Relaxed structures: Fm-3m NbN(100) on Fm-3m PbSe(100)

2 cells of NbN(100) on 1 of PbSe(100), with [010] along [011]; the film is strained by −1.3% and −1.3% in the plane and +0.7% along its normal. The learned potential PET-MAD placed the film on the substrate, for up to three pairs of terminations. DFT then relaxed up to 6 Å on each side of the interface, with the rest of the substrate held and the rest of the film rigid, and the same atoms of each slab alone.

The strained slab of Fm-3m NbN(100) alone (12 N and 12 Nb atoms), relaxed in r2SCAN+rVV10:
24
Lattice="4.3452 0 0 0 4.3452 0 0 0 25.6" pbc="T T F"
N 4.234 2.093 7.062
N 2.05 4.257 7.061
Nb 2.072 2.077 7.435
Nb 4.213 4.273 7.433
Nb 4.153 2.034 9.385
Nb 2.127 4.324 9.384
N 1.982 2.149 9.533
N 4.298 4.209 9.533
N 2.15 0.004 11.637
N 4.134 1.994 11.637
Nb 1.95 2.187 11.77
Nb 4.334 4.155 11.775
N 2.053 2.097 13.903
Nb 4.226 2.097 13.903
Nb 2.053 4.27 13.903
N 4.226 4.27 13.903
N 4.23 2.099 16.071
N 2.058 4.271 16.071
Nb 2.058 2.099 16.273
Nb 4.23 4.272 16.273
Nb 4.236 2.097 18.202
Nb 2.063 4.269 18.202
N 2.064 2.098 18.491
N 4.236 4.27 18.491
